Relaxed structures: amorphous SiO2/HfO2 with an oxide layer of 75% Gd and 25% Y

Each slab has the added oxide between SiO2 below and HfO2 above. Learned potentials melted, quenched and relaxed it. DFT then relaxed only its middle, for up to 12 steps.

A slab (Gd6Hf24O108Si24Y2), relaxed in r2SCAN:
164
Lattice="10.5 0 0 0 10.5 0 0 0 29" pbc="T T F"
O 4.412 6.795 5.282
O 7.144 5.593 5.383
O 6.762 8.245 5.421
O 9.366 8.758 5.43
O 7.743 0.365 5.615
O 1.712 7.989 5.612
O 1.966 5.513 5.817
Si 6.051 6.814 5.796
O 9.973 4.476 5.864
Si 2.872 6.86 6.002
Si 7.913 9.271 6.01
O 7.751 3.126 6.16
Si 8.308 4.665 6.186
Si 0.274 8.526 6.249
O 5.55 1.588 6.291
Si 7.18 1.645 6.49
Si 0.908 4.649 6.723
O 0.64 10.018 6.741
O 3.124 0.401 6.842
O 1.903 3.441 7.246
Si 4.538 0.977 7.409
O 5.881 6.712 7.408
O 10.245 7.582 7.449
O 8.402 5.485 7.583
O 3.268 7.054 7.58
Si 1.796 0.036 7.712
O 7.734 9.245 7.659
O 4.245 4.676 7.784
O 7.498 1.3 8.068
O 0.429 5.288 8.156
Si 4.544 6.226 8.166
Si 9.655 6.299 8.234
Si 3.195 3.532 8.258
O 5.365 10.351 8.259
O 4.045 2.17 8.367
O 1.057 1.199 8.606
Si 6.973 10.341 8.617
O 2.264 9.379 8.757
O 2.787 3.986 9.696
O 9.187 6.751 9.699
O 4.482 6.446 9.805
Si 1.713 8.865 10.187
O 7.209 10.254 10.183
Si 0.956 1.008 10.265
O 1.103 7.388 10.34
O 0.544 9.954 10.468
Si 10.197 6.804 10.962
O 2.265 1.482 11.103
O 10.281 1.845 11.121
O 5.932 2.107 11.05
Gd 1.511 3.887 11.292
O 2.861 9.068 11.332
Si 6.715 0.689 11.423
Si 4.193 5.946 11.355
O 10.325 5.307 11.529
O 5.157 4.67 11.575
O 2.741 5.584 11.98
Si 6.061 3.44 12.097
O 9.654 7.759 12.117
O 8.011 1.141 12.218
O 7.509 3.972 12.396
O 4.488 7.286 12.364
O 5.732 10.352 12.355
Si 9.562 1.196 12.509
Y 3.891 1.008 12.587
Si 3.312 8.363 12.735
O 10.127 10.227 12.824
Gd 9.41 4.255 13.313
Si 9.397 8.847 13.268
O 5.338 2.712 13.381
O 1.287 3.619 13.434
O 1.988 7.934 13.627
O 7.88 8.876 13.677
O 3.878 9.508 13.709
O 9.777 2.071 13.829
Gd 1.982 5.471 14.505
Gd 5.948 9.047 14.475
O 3.388 1.71 14.634
O 10.042 5.715 14.649
O 10.21 8.522 14.653
O 4.136 5.567 15.03
Si 1.323 8.657 15.027
Gd 1.216 2.011 15.115
O 6.07 0.556 15.4
Hf 5.123 2.259 15.374
O 1.551 10.153 15.57
O 6.427 6.918 15.686
O 6.222 4.081 15.78
Si 5.483 5.574 15.854
O 1.614 3.903 16.025
O 1.496 7.353 15.983
Y 9.428 6.968 16.173
O 8.096 8.701 17.346
O 0.286 1.866 17.5
O 5.383 2.224 17.474
O 8.035 2.19 17.522
O 5.329 5.609 17.547
Gd 6.846 0.232 17.636
O 2.755 1.882 17.588
O 7.947 5.564 17.574
O 5.469 8.867 17.607
O 0.061 5.825 17.651
O 0.23 8.909 17.702
O 2.77 8.962 17.757
Hf 6.892 3.767 17.945
O 2.626 5.486 17.874
Hf 1.605 0.129 17.97
Hf 1.675 3.647 17.979
Hf 6.746 7.298 17.972
Hf 1.639 7.263 18.114
Hf 9.442 1.996 19.058
O 8.409 0.23 19.211
Hf 4.193 1.928 19.169
Hf 9.374 5.528 19.227
Hf 4.207 9.012 19.197
Hf 9.407 8.985 19.18
Hf 4.117 5.484 19.252
O 3.055 0.244 19.438
O 3.13 3.651 19.44
O 8.333 3.772 19.4
O 8.272 7.272 19.422
O 0.33 3.759 19.523
O 3.115 7.261 19.549
O 0.386 0.249 19.597
O 5.571 0.3 19.553
O 5.647 3.81 19.573
O 5.603 7.2 19.64
O 0.339 7.262 19.701
O 4.467 2.008 21.292
O 9.721 2.007 21.268
O 4.466 5.508 21.291
O 9.72 5.506 21.268
O 4.466 9.007 21.292
O 9.719 9.006 21.268
O 1.749 2 21.477
O 6.994 2.01 21.476
O 1.748 5.502 21.475
O 6.993 5.507 21.476
O 1.749 9.003 21.478
O 6.991 9.008 21.478
Hf 0.634 0.252 21.756
Hf 5.879 0.258 21.773
Hf 0.634 3.752 21.753
Hf 5.879 3.757 21.774
Hf 0.633 7.253 21.753
Hf 5.879 7.256 21.773
Hf 3.214 2.001 22.875
Hf 8.471 2.007 22.856
Hf 3.213 5.502 22.873
Hf 8.471 5.506 22.855
Hf 3.214 9.001 22.875
Hf 8.47 9.006 22.856
O 4.509 0.255 23.248
O 9.762 0.256 23.224
O 4.51 3.755 23.249
O 9.764 3.753 23.224
O 4.51 7.253 23.248
O 9.763 7.257 23.223
O 2.066 0.251 23.296
O 7.323 0.26 23.291
O 2.066 3.752 23.291
O 7.324 3.759 23.292
O 2.066 7.251 23.291
O 7.324 7.256 23.29

A slab (Gd6Hf24O108Si24Y2), relaxed in r2SCAN:
164
Lattice="10.5 0 0 0 10.5 0 0 0 29" pbc="T T F"
O 4.008 6.889 5.144
O 0.987 2.714 5.282
O 1.86 5.415 5.27
O 1.375 8.033 5.328
O 0.278 0.039 5.474
O 5.607 4.732 5.514
O 6.736 7.254 5.529
Si 2.464 6.873 5.74
O 9.162 8.438 5.682
Si 5.41 6.345 5.838
O 5.872 1.86 5.865
Si 0.933 4.253 5.903
O 9.908 4.815 6.009
Si 0.179 8.973 5.981
Si 1.073 1.298 6.133
O 6.916 9.828 6.127
Si 6.163 3.413 6.331
O 7.766 3.491 6.35
Si 7.649 8.38 6.319
O 2.594 0.757 6.355
Si 6.219 0.589 6.862
Si 8.824 4.387 7.149
O 1.383 4.031 7.433
O 5.21 6.527 7.436
O 2.664 7.051 7.36
O 4.829 0.07 7.558
O 0.377 8.959 7.579
O 0.527 1.597 7.663
Si 3.307 0.58 7.81
O 5.564 3.476 7.832
O 8.032 5.595 7.829
O 7.77 8.082 7.93
O 7.292 1.156 7.974
Si 3.836 6.4 8.287
O 3.392 2.081 8.432
Si 0.557 3.048 8.412
O 9.531 3.603 8.39
O 3.46 4.846 8.41
Si 4.21 3.451 8.696
O 2.446 10.055 8.772
Si 7.969 6.804 8.883
Si 1.064 9.251 9.015
Si 7.39 0.98 9.593
O 9.306 6.901 9.739
O 4.095 7.119 9.686
O 1.095 3.141 9.922
O 6.737 6.608 9.914
O 1.205 7.882 9.878
O 0.18 10.223 9.964
O 8.803 1.645 10.172
O 4.716 3.556 10.226
O 7.972 9.94 10.21
O 6.107 1.137 10.495
Si 9.379 0.205 10.743
Si 5.377 6.947 10.663
Si 0.074 7.038 10.731
O 0.581 5.543 11.066
Si 1.129 4.022 11.314
Si 4.287 4.184 11.631
O 5.413 8.252 11.588
O 2.698 4.272 11.669
O 4.951 5.726 11.72
O 10.145 7.867 12.051
Gd 6.536 10.147 12.123
O 9.447 0.053 12.347
O 0.411 3.277 12.518
O 4.901 3.285 12.807
O 1.727 0.251 13.262
Gd 4.171 7.473 13.378
Hf 0.342 9.221 13.394
O 1.976 7.922 13.527
O 4.187 9.676 13.837
O 6.916 8.929 13.859
O 6.245 1.272 13.959
Si 5.067 2.421 14.159
O 3.368 5.473 14.183
Si 2.938 0.139 14.318
Gd 10.42 2.296 14.368
O 3.715 1.574 14.557
Gd 1.345 6.272 14.847
O 9.984 5.035 14.887
O 10.236 0.129 15.003
O 10.28 8.114 15.045
O 5.591 6.795 15.127
Gd 8.025 7.588 15.112
O 5.369 3.435 15.425
Gd 5.782 10.077 15.417
O 2.386 10.07 15.75
O 1.379 2.937 15.828
Hf 4.5 5.331 15.757
O 8.616 3.043 16.023
Si 9.218 4.535 16.212
O 7.507 9.216 16.417
O 8.02 5.646 16.51
O 2.913 6.393 16.521
Hf 0.529 9.755 16.572
O 5.799 0.627 17.513
Y 6.861 2.679 17.526
O 10.302 4.494 17.508
O 0.706 7.891 17.687
O 0.709 0.949 17.79
Hf 1.419 2.921 17.752
O 5.317 4.757 17.757
O 9.467 9.604 17.913
O 6.333 7.798 18.118
Hf 7.052 5.928 18.343
Hf 7.355 9.84 18.334
O 2.357 4.656 18.352
Hf 2.216 6.747 18.375
O 8.141 1.252 18.562
O 3.345 8.5 18.566
O 3.162 2.454 18.73
O 7.955 4.119 18.846
O 8.747 6.53 19.195
Y 4.416 0.854 19.319
Hf 9.889 0.721 19.391
Hf 4.151 4.271 19.396
Hf 9.968 8.169 19.415
Hf 9.738 4.684 19.468
Hf 4.877 7.832 19.528
O 5.577 2.718 19.742
O 0.215 2.777 19.667
O 3.587 6.225 19.767
O 0.666 6.277 19.866
O 5.801 9.668 19.896
O 5.998 6.059 20.014
O 8.517 9.544 20.001
O 0.706 9.703 19.988
O 4.678 0.932 21.567
O 9.929 0.935 21.556
O 4.678 4.431 21.567
O 9.932 4.437 21.553
O 4.675 7.939 21.568
O 9.928 7.946 21.553
O 1.96 0.936 21.759
O 7.207 0.933 21.761
O 1.961 4.434 21.755
O 7.207 4.437 21.753
O 1.958 7.938 21.76
O 7.204 7.936 21.754
Hf 0.846 2.684 22.038
Hf 6.093 2.684 22.047
Hf 0.848 6.186 22.036
Hf 6.092 6.186 22.048
Hf 0.844 9.688 22.041
Hf 6.09 9.685 22.05
Hf 8.684 0.934 23.143
Hf 8.683 4.437 23.138
Hf 8.681 7.937 23.139
Hf 3.43 0.933 23.153
Hf 3.429 4.431 23.151
Hf 3.428 7.935 23.154
O 4.726 2.681 23.523
O 9.977 2.687 23.509
O 4.727 6.184 23.523
O 9.979 6.189 23.506
O 4.726 9.684 23.529
O 9.978 9.688 23.516
O 2.282 2.685 23.574
O 7.537 2.689 23.569
O 2.285 6.183 23.569
O 7.538 6.187 23.567
O 2.282 9.686 23.574
O 7.536 9.683 23.572

A slab (Gd6Hf24O108Si24Y2), relaxed in r2SCAN:
164
Lattice="10.5 0 0 0 10.5 0 0 0 29" pbc="T T F"
O 7.545 0.778 5.111
O 10.329 0.141 5.227
O 1.851 8.677 5.339
O 4.796 1.503 5.455
O 2.276 0.732 5.605
O 6.737 3.185 5.623
O 2.401 5.958 5.557
Si 8.825 0.057 5.84
O 4.416 7.71 5.84
O 8.548 8.969 5.834
Si 6.364 1.635 5.868
Si 1.202 10.078 5.932
O 6.147 5.694 6.035
Si 2.773 7.508 5.992
O 2.776 3.269 6.115
Si 3.366 1.736 6.222
Si 2.027 4.667 6.525
O 0.393 4.509 6.571
Si 6.69 4.343 6.735
O 9.346 6.672 6.776
Si 5.548 6.995 6.796
Si 8.456 7.984 7.1
O 8.212 4.478 7.278
O 6.854 7.806 7.308
O 8.913 0.657 7.372
Si 9.656 5.201 7.386
O 6.475 1.238 7.45
O 0.888 9.844 7.523
O 2.497 7.604 7.592
O 3.584 1.217 7.737
O 5.593 3.934 7.878
O 2.55 5.073 8.013
O 4.798 6.534 8.157
Si 7.773 1.135 8.434
O 9.142 8.653 8.405
Si 3.217 6.475 8.503
Si 0.05 9.358 8.825
O 10.115 5.268 8.934
O 7.486 2.589 9.197
Si 3.427 1.628 9.275
Si 6.005 3.323 9.338
O 1.912 2.238 9.385
O 10.4 0.316 9.543
O 7.539 0.058 9.621
O 4.703 2.473 9.723
O 0.8 8.325 9.821
O 2.999 6.896 10.042
Si 0.627 1.616 10.183
O 3.473 0.375 10.272
O 10.042 2.822 10.269
Si 9.907 4.48 10.391
O 6.057 4.405 10.519
Gd 6.898 6.407 10.701
Si 1.939 7.835 10.869
O 8.573 5.125 10.973
Si 7.399 10.432 11.292
O 0.649 4.803 11.361
O 6.782 8.867 11.549
O 1.272 0.986 11.575
Si 2.762 0.209 11.717
O 2.565 9.084 11.665
O 6.329 0.999 11.866
O 8.841 0.053 11.967
O 1.474 7.065 12.187
Gd 6.102 2.992 12.574
O 3.872 3.092 12.631
O 6.094 6.652 12.586
Si 0.927 5.624 12.729
O 3.382 0.425 13.137
Si 6.363 8.187 13.081
Gd 10.059 1.007 13.508
O 2.14 4.918 13.493
Si 2.673 3.356 13.649
O 10.141 6.071 13.584
O 8.232 2.535 13.698
O 1.235 2.546 13.799
O 5.149 8.915 13.829
O 7.75 8.236 13.917
O 0.264 9.277 14.173
Gd 2.547 8.819 14.295
Hf 9.546 7.752 14.467
Y 4.93 0.406 14.83
O 5.778 2.553 14.759
O 3.199 3.23 15.215
Hf 7.786 2.298 15.595
O 2.846 7.329 15.724
O 3.048 10.369 15.708
O 9.7 1.462 15.756
O 6.996 0.505 15.936
Gd 0.943 3.151 16.08
O 0.969 5.353 16.205
O 9.459 7.3 16.308
Hf 4.835 3.288 16.465
O 4.781 5.276 16.629
O 6.89 3.564 16.888
Hf 2.807 5.965 17.048
O 4.846 1.393 17.166
O 9.778 3.796 17.473
Hf 10.061 5.922 17.571
Y 9.844 0.29 17.715
O 2.411 3.858 17.674
O 1.054 9.43 17.767
O 4.942 9.454 17.814
O 8.053 9.457 17.803
Gd 2.933 0.232 17.872
Hf 6.51 0.277 17.923
O 8.039 5.518 18.034
O 0.994 1.688 18.144
Hf 6.02 5.52 18.314
O 1.45 6.612 18.428
O 8.008 1.662 18.481
O 5.015 3.563 18.61
O 4.191 6.65 18.621
Hf 8.34 3.638 18.974
O 9.747 7.216 19.225
Hf 1.391 3.246 19.293
O 6.542 7.247 19.323
Hf 1.012 8.341 19.378
Hf 4.799 8.344 19.415
Hf 8.19 8.387 19.461
O 3.173 1.905 19.684
O 2.94 9.288 19.767
Si 4.14 3.175 19.872
O 10.108 4.231 19.869
O 6.714 4.514 19.942
O 9.926 9.704 19.873
O 6.471 9.818 19.883
O 3.044 4.391 20.025
O 1.24 3.26 21.524
O 4.741 3.259 21.521
O 8.243 3.261 21.519
O 1.233 8.511 21.517
O 4.742 8.509 21.517
O 8.252 8.511 21.517
O 1.24 0.538 21.711
O 4.741 0.535 21.712
O 8.243 0.538 21.708
O 1.239 5.785 21.713
O 4.74 5.784 21.713
O 8.241 5.787 21.708
Hf 2.988 4.67 22.006
Hf 6.491 4.671 22.003
Hf 9.989 4.669 22.004
Hf 2.988 9.924 22
Hf 6.494 9.922 21.998
Hf 9.991 9.919 22.002
Hf 1.24 2.004 23.106
Hf 4.742 2.006 23.103
Hf 8.243 2.005 23.102
Hf 1.238 7.258 23.101
Hf 4.741 7.257 23.1
Hf 8.243 7.257 23.099
O 2.99 0.858 23.527
O 6.492 0.857 23.526
O 9.991 0.854 23.529
O 2.991 3.3 23.479
O 6.493 3.299 23.474
O 9.987 3.297 23.478
O 2.989 6.11 23.528
O 6.491 6.109 23.527
O 9.988 6.105 23.529
O 6.493 8.55 23.468
O 9.991 8.549 23.479
O 2.987 8.55 23.468

A slab (Gd6Hf24O108Si24Y2), relaxed in r2SCAN:
164
Lattice="10.5 0 0 0 10.5 0 0 0 29" pbc="T T F"
O 3.939 5.173 5.208
O 6.318 6.711 5.186
O 1.421 1.264 5.439
O 8.316 8.392 5.364
O 9.181 1.003 5.506
O 1.202 4.577 5.504
O 3.978 0.631 5.64
O 0.269 9.429 5.64
O 8.992 4.563 5.702
O 10.44 6.802 5.712
O 5.67 9.144 5.672
O 6.534 1.057 5.864
Si 5.37 5.598 5.877
Si 6.825 8.054 5.947
Si 0.126 0.5 6.023
O 6.305 4.277 6.034
Si 2.709 4.539 6.096
Si 9.786 8.22 6.071
Si 10.389 5.257 6.185
Si 5.329 0.082 6.315
Si 2.78 1.459 6.309
O 3.137 3.019 6.394
Si 7.97 1.132 6.587
Si 7.769 4.099 6.692
O 8.038 2.604 7.222
O 4.993 6.322 7.278
O 2.613 5.385 7.481
O 0.086 0.824 7.635
O 7.034 8.044 7.576
O 9.595 8.329 7.686
O 8.042 10.459 7.699
O 2.591 0.856 7.81
O 10.423 5.112 7.819
O 5.168 0.045 7.938
O 7.86 4.992 8.042
Si 3.793 6.082 8.321
Si 8.206 8.943 8.264
Si 1.27 0.757 8.736
O 3.17 7.556 8.845
Si 9.235 4.966 8.911
O 1.245 9.665 9.279
Si 5.157 10.131 9.503
O 4.042 5.12 9.596
O 9.503 3.575 9.697
O 1.231 1.859 9.846
Si 2.61 8.773 9.791
O 5.81 8.752 9.849
O 8.406 8.885 9.829
O 3.604 10.04 10.013
O 9.355 6.068 10.131
O 5.83 0.744 10.527
O 5.339 3.283 10.819
Gd 10.258 8.409 10.947
Si 4.06 4.263 10.969
O 7.875 2.174 11.067
Si 9.132 3.147 11.201
O 2.04 8.281 11.204
Si 6.271 2.073 11.343
O 2.702 3.365 11.313
Si 1.587 2.192 11.378
Y 6.917 8.84 11.691
Si 9.143 5.957 11.837
O 10.491 2.495 11.924
O 9.313 10.005 11.953
O 8.746 4.417 12.124
O 8.11 7.11 12.146
O 4.223 5.248 12.211
O 1.857 0.903 12.298
O 0.091 6.45 12.412
O 4.851 7.966 12.459
O 6.168 2.059 12.954
Si 4.396 6.591 13.139
Hf 10.346 0.562 13.217
Gd 2.981 9.308 13.152
O 6.34 10.056 13.395
O 2.874 6.926 13.695
O 0.744 9.375 13.816
Si 6.878 0.941 13.962
O 8.522 1.053 14.079
O 5.345 6.055 14.352
Hf 0.929 6.442 14.382
O 0.553 1.457 14.933
O 9.662 5.912 14.99
O 1.661 4.716 15.123
O 3.138 9.937 15.253
O 6.438 1.278 15.489
Gd 3.89 4.636 15.531
O 1.313 7.617 15.932
O 9.383 3.523 16.115
Gd 0.957 9.932 16.079
Hf 0.917 3 16.183
Si 8.98 5.131 16.247
O 7.413 5.465 16.187
Hf 6.06 6.96 16.234
O 2.951 2.666 16.314
O 6.233 8.854 16.289
O 4.04 6.697 16.412
Y 8.534 1.259 16.544
Gd 4.846 10.49 16.454
O 9.393 9.661 16.975
O 0.161 1.478 17.422
Hf 2.593 7.508 17.482
O 9.74 5.603 17.617
O 4.506 4.531 17.66
O 4.927 1.686 17.994
O 1.368 3.629 18.208
O 6.242 6.827 18.217
O 3.941 8.938 18.191
O 1.266 8.991 18.216
Hf 3.399 2.934 18.325
O 7.736 1.251 18.495
O 2.052 6.208 18.777
Hf 9.53 8.997 18.85
O 2.314 1.386 19.229
O 7.63 8.973 19.172
Hf 0.404 1.974 19.345
O 6.943 3.838 19.257
Hf 5.592 5.228 19.286
Hf 0.294 5.438 19.259
Hf 5.742 8.638 19.414
Hf 6.27 1.993 19.461
Gd 2.493 9.805 19.811
O 10.192 0.108 19.904
O 9.977 7.197 19.871
O 4.473 3.527 19.993
O 10.035 3.65 19.996
O 4.89 10.473 20.025
O 4.724 7.041 20.082
O 0.812 1.851 21.6
O 6.063 1.852 21.602
O 0.813 5.36 21.598
O 6.063 5.357 21.602
O 0.814 8.858 21.599
O 6.063 8.858 21.602
O 3.535 1.861 21.796
O 8.785 1.862 21.796
O 3.536 5.36 21.797
O 8.784 5.361 21.794
O 3.535 8.86 21.795
O 8.787 8.859 21.795
Hf 4.651 0.11 22.085
Hf 9.901 0.111 22.083
Hf 4.65 3.611 22.088
Hf 9.898 3.612 22.085
Hf 4.65 7.112 22.085
Hf 9.901 7.11 22.083
Hf 2.065 1.858 23.184
Hf 7.315 1.858 23.186
Hf 2.064 5.359 23.184
Hf 7.315 5.36 23.186
Hf 2.065 8.859 23.184
Hf 7.317 8.859 23.185
O 0.771 0.11 23.556
O 3.212 0.11 23.609
O 6.022 0.111 23.558
O 8.463 0.109 23.608
O 0.772 3.612 23.554
O 3.212 3.61 23.612
O 6.022 3.61 23.56
O 8.463 3.611 23.612
O 0.771 7.112 23.556
O 3.212 7.109 23.61
O 6.022 7.114 23.558
O 8.464 7.108 23.61

A slab (Gd6Hf24O108Si24Y2), relaxed in r2SCAN:
164
Lattice="10.5 0 0 0 10.5 0 0 0 29" pbc="T T F"
O 1.486 5.811 5.018
O 1.448 0.438 5.311
O 2.027 2.975 5.274
O 0.643 8.482 5.374
O 9.312 0.175 5.692
O 3.98 1.221 5.689
Si 1.259 4.335 5.731
O 10.128 4.132 5.771
O 6.756 0.891 5.855
Si 1.515 7.2 5.927
O 5.111 9.277 5.935
Si 0.287 9.986 5.934
Si 2.407 1.551 6.007
O 3.102 7.544 6.141
Si 5.26 0.381 6.26
Si 8.188 0.898 6.667
Si 4.492 8.036 6.819
O 7.865 5.227 6.947
O 8.543 2.497 6.993
Si 9.067 4.085 7.026
O 5.612 6.841 7.014
O 1.867 4.511 7.234
O 0.76 6.857 7.333
O 2.063 1.444 7.638
O 0.387 9.993 7.557
Si 6.961 6.324 7.813
O 5.217 0.581 7.86
O 8.077 10.421 8.012
Si 0.943 5.465 8.154
O 7.754 7.709 8.246
O 10.018 4.666 8.277
O 4.125 8.691 8.275
Si 0.948 0.635 8.558
Si 7.726 9.162 8.945
O 6.346 5.414 8.999
Si 4.861 9.972 8.969
O 10.257 1.625 9.13
O 1.727 5.652 9.565
O 6.258 9.391 9.559
O 3.933 4.175 9.758
O 1.642 0.121 9.952
O 8.797 9.087 10.136
O 4.178 0.117 10.236
Si 5.353 4.928 10.191
O 1.179 3.348 10.327
Si 2.426 4.4 10.373
Si 10.255 2.607 10.451
O 8.971 3.607 10.662
Si 2.84 0.523 10.99
O 6.292 3.863 11.037
O 4.987 6.178 11.099
O 2.9 1.972 11.607
Si 8.519 9.184 11.72
O 10.141 1.65 11.828
Si 7.757 3.956 11.753
O 7.918 0.175 12.003
O 2.728 4.626 11.976
O 7.651 7.982 12.344
O 2.785 10.088 12.404
O 9.95 8.943 12.453
O 7.876 5.332 12.596
Si 8.736 1.382 12.699
O 0.664 6.069 12.729
O 7.844 2.705 12.806
O 5.118 8.94 12.84
Gd 5.764 6.922 12.883
Si 2.07 5.533 13.18
Gd 9.353 6.874 13.447
Si 4.164 10.029 13.425
Gd 3.449 2.846 13.521
O 3.285 6.57 13.567
Gd 0.786 10.204 13.592
O 4.684 0.999 13.834
O 9.248 0.866 14.138
O 2.031 4.481 14.444
O 1.352 8.274 14.508
O 2.098 1.37 14.777
O 3.61 9.531 14.926
O 4.971 3.653 15.039
O 9.006 8.485 15.249
Hf 3.194 7.588 15.251
O 5.269 7.131 15.353
O 9.945 6.1 15.78
Y 8.383 0 15.966
O 0.31 10.323 16.019
Si 1.135 1.285 16.117
Hf 0.234 8.053 16.149
Gd 4.399 0.818 16.244
O 6.194 10.005 16.181
O 0.372 2.657 16.262
Si 5.595 3.778 16.502
Gd 1.128 4.652 16.502
O 1.945 6.842 16.564
O 6.157 2.254 16.905
Hf 5.787 8.224 16.872
O 6.971 4.561 17.026
O 2.19 1.022 17.332
O 4.378 4.257 17.506
Y 8.523 6.091 17.464
O 3.952 8.487 17.563
O 8.994 1.367 17.695
O 7.659 8.299 17.692
O 10.124 7.649 18.009
O 9.486 4.331 18.254
Hf 7.613 2.824 18.372
O 4.267 0.705 18.517
O 1.933 4.212 18.724
O 5.775 7.047 18.776
Hf 2.25 0.773 19.312
O 7.279 0.942 19.257
Hf 3.868 4.235 19.399
O 0.603 9.942 19.397
O 5.857 3.097 19.517
Hf 9.505 0.814 19.578
Hf 4.157 8.006 19.561
Hf 7.252 8.161 19.635
O 0.686 2.05 19.698
Hf 0.188 4.113 19.809
Hf 5.474 1.091 19.939
Hf 10.48 7.87 19.892
O 8.493 6.618 20.027
O 5.7 9.367 20.026
O 0.657 6.087 20.125
O 3.527 6.14 20.142
O 3.335 2.421 20.238
O 8.768 2.742 20.183
O 8.726 9.443 20.231
O 3.03 9.564 20.247
O 4.562 0.862 21.839
O 9.809 0.871 21.827
O 4.566 4.364 21.837
O 9.811 4.369 21.831
O 4.566 7.856 21.842
O 9.814 7.866 21.831
O 2.035 0.857 22.023
O 7.282 0.872 22.031
O 2.036 4.356 22.025
O 7.284 4.374 22.036
O 2.04 7.855 22.03
O 7.284 7.869 22.034
Hf 3.152 2.608 22.316
Hf 8.398 2.621 22.316
Hf 3.154 6.105 22.32
Hf 8.399 6.12 22.32
Hf 3.152 9.608 22.321
Hf 8.397 9.621 22.314
Hf 0.562 0.859 23.411
Hf 5.814 0.867 23.424
Hf 0.563 4.357 23.414
Hf 5.813 4.367 23.426
Hf 0.564 7.857 23.415
Hf 5.815 7.864 23.429
O 1.711 2.606 23.838
O 4.519 2.616 23.793
O 6.962 2.618 23.846
O 9.77 2.617 23.787
O 1.709 6.104 23.839
O 4.516 6.108 23.802
O 9.768 6.115 23.793
O 1.707 9.607 23.838
O 4.516 9.614 23.8
O 6.959 9.618 23.843
O 9.767 9.62 23.785
O 6.961 6.12 23.852

A slab (Gd6Hf24O108Si24Y2), relaxed in r2SCAN:
164
Lattice="10.5 0 0 0 10.5 0 0 0 30" pbc="T T F"
O 3.78 10.468 5.5
O 1.109 0.936 5.579
O 9.047 0.356 5.789
O 6.567 9.819 5.759
O 8.426 7.992 5.917
Si 2.573 0.771 6.26
Si 8.095 9.594 6.291
Si 10.237 1.318 6.414
O 10.096 2.97 6.424
O 6.473 6.124 6.416
Si 5.128 10.182 6.424
O 3.135 2.263 6.598
O 8.878 5.301 6.663
Si 7.968 6.648 6.773
O 5.051 3.951 6.943
O 5.435 1.147 7.106
O 4.681 8.892 7.309
Si 4.541 2.48 7.394
Si 9.962 4.317 7.386
Si 5.628 5.337 7.566
O 0.673 5.413 7.665
O 2.347 10.496 7.695
O 8.275 9.634 7.904
O 10.433 0.871 7.968
O 2.32 7.533 8.084
O 4.578 6.407 8.174
O 7.896 7.128 8.342
Si 3.906 7.888 8.323
O 10.276 7.886 8.547
Si 0.96 6.769 8.559
Si 1.273 0.52 8.799
O 9.624 3.639 8.833
O 6.603 4.826 8.765
Si 8.754 8.41 8.855
O 4.354 2.448 9.001
O 1.856 1.877 9.466
O 4.245 8.417 9.83
O 1.139 9.967 9.993
Si 3.152 2.603 10.103
O 0.807 5.911 10.07
Si 9.796 4.529 10.209
Si 6.88 5.284 10.309
O 2.643 4.1 10.423
O 8.533 5.483 10.421
O 8.53 8.505 10.395
O 6.059 6.662 10.602
O 3.345 6.394 11.023
Si 4.65 7.347 10.998
Si 2.082 5.417 11.163
O 10.396 3.736 11.396
O 6.462 4.228 11.418
O 3.581 2.02 11.569
Si 0.915 9.966 11.617
O 9.84 10.212 11.841
Si 8.684 9.075 11.889
O 7.363 10.06 11.975
O 1.449 8.602 12.22
O 1.464 0.796 12.369
O 4.842 7.912 12.511
O 1.499 5.47 12.658
O 8.352 2.224 12.805
Si 7.5 0.86 12.91
Si 2.679 1.681 12.893
O 9.053 7.979 12.984
O 5.978 1.387 13.186
Gd 6.712 3.878 13.492
Gd 10.319 3.537 13.562
O 2.119 2.963 13.724
Gd 0.579 7.375 13.754
O 3.553 0.761 13.954
Si 4.601 7.223 13.965
O 5.053 5.674 14.106
O 8.011 0.135 14.321
O 8.57 4.799 14.37
O 3.001 7.202 14.392
Si 4.978 1.367 14.48
O 4.853 2.997 14.729
Gd 3.005 4.714 14.91
O 5.115 8.306 15.121
O 10.121 1.752 15.162
O 0.528 5.301 15.293
O 1.22 9.003 15.317
Si 8.573 1.307 15.352
O 7.52 2.493 15.409
O 5.474 0.647 15.827
Hf 3.124 8.819 15.861
O 8.494 7.371 16.026
Hf 9.141 5.572 16.13
Y 7.09 9.063 16.074
Gd 0.488 0.095 16.586
O 8.618 0.272 16.627
Gd 5.921 2.9 16.842
O 3.707 3.994 16.903
O 2.977 7.415 17.125
O 2.673 10.446 17.11
O 7.746 4.454 17.219
O 6.779 9.322 18.232
O 9.894 5.36 18.389
O 10.242 9.522 18.393
O 4.697 2.065 18.62
O 9.911 2.093 18.611
O 7.253 2.171 18.613
Y 8.383 0.252 18.827
Hf 8.655 3.727 18.847
O 4.803 5.624 18.751
Hf 3.512 3.893 18.856
Hf 3.339 0.489 18.983
Hf 3.373 7.13 19.02
O 4.15 9.083 18.971
O 2.199 2.386 19.195
O 2.21 5.277 19.407
O 1.618 7.594 19.827
O 1.728 0.121 20.097
Hf 0.377 5.807 20.076
Hf 5.903 9.053 20.093
Hf 0.558 1.924 20.23
O 7.233 4.082 20.246
O 7 7.373 20.159
Hf 0.364 9.079 20.199
Hf 5.973 2.063 20.271
Hf 6.028 5.724 20.335
O 6.954 0.29 20.482
O 10.076 3.859 20.593
O 9.758 0.37 20.719
O 4.491 0.533 20.691
O 4.601 3.787 20.672
O 9.778 7.384 20.714
O 4.516 7.296 20.751
O 0.474 2.121 22.338
O 5.728 2.122 22.344
O 0.478 5.617 22.337
O 5.727 5.623 22.345
O 0.477 9.119 22.338
O 5.73 9.118 22.343
O 3.202 2.124 22.54
O 8.448 2.122 22.532
O 3.2 5.625 22.539
O 8.45 5.625 22.531
O 3.2 9.126 22.54
O 8.452 9.122 22.532
Hf 4.316 0.374 22.831
Hf 9.565 0.374 22.82
Hf 4.316 3.876 22.829
Hf 9.564 3.873 22.818
Hf 4.314 7.376 22.831
Hf 9.566 7.373 22.819
Hf 1.729 2.123 23.924
Hf 6.982 2.121 23.926
Hf 1.728 5.621 23.925
Hf 6.983 5.623 23.926
Hf 1.727 9.122 23.926
Hf 6.984 9.12 23.926
O 0.436 0.373 24.293
O 5.69 0.372 24.301
O 8.131 0.372 24.348
O 0.435 3.874 24.293
O 5.688 3.876 24.301
O 8.129 3.873 24.345
O 0.434 7.373 24.293
O 5.688 7.378 24.3
O 8.131 7.372 24.349
O 2.875 0.374 24.355
O 2.876 3.873 24.352
O 2.874 7.373 24.354
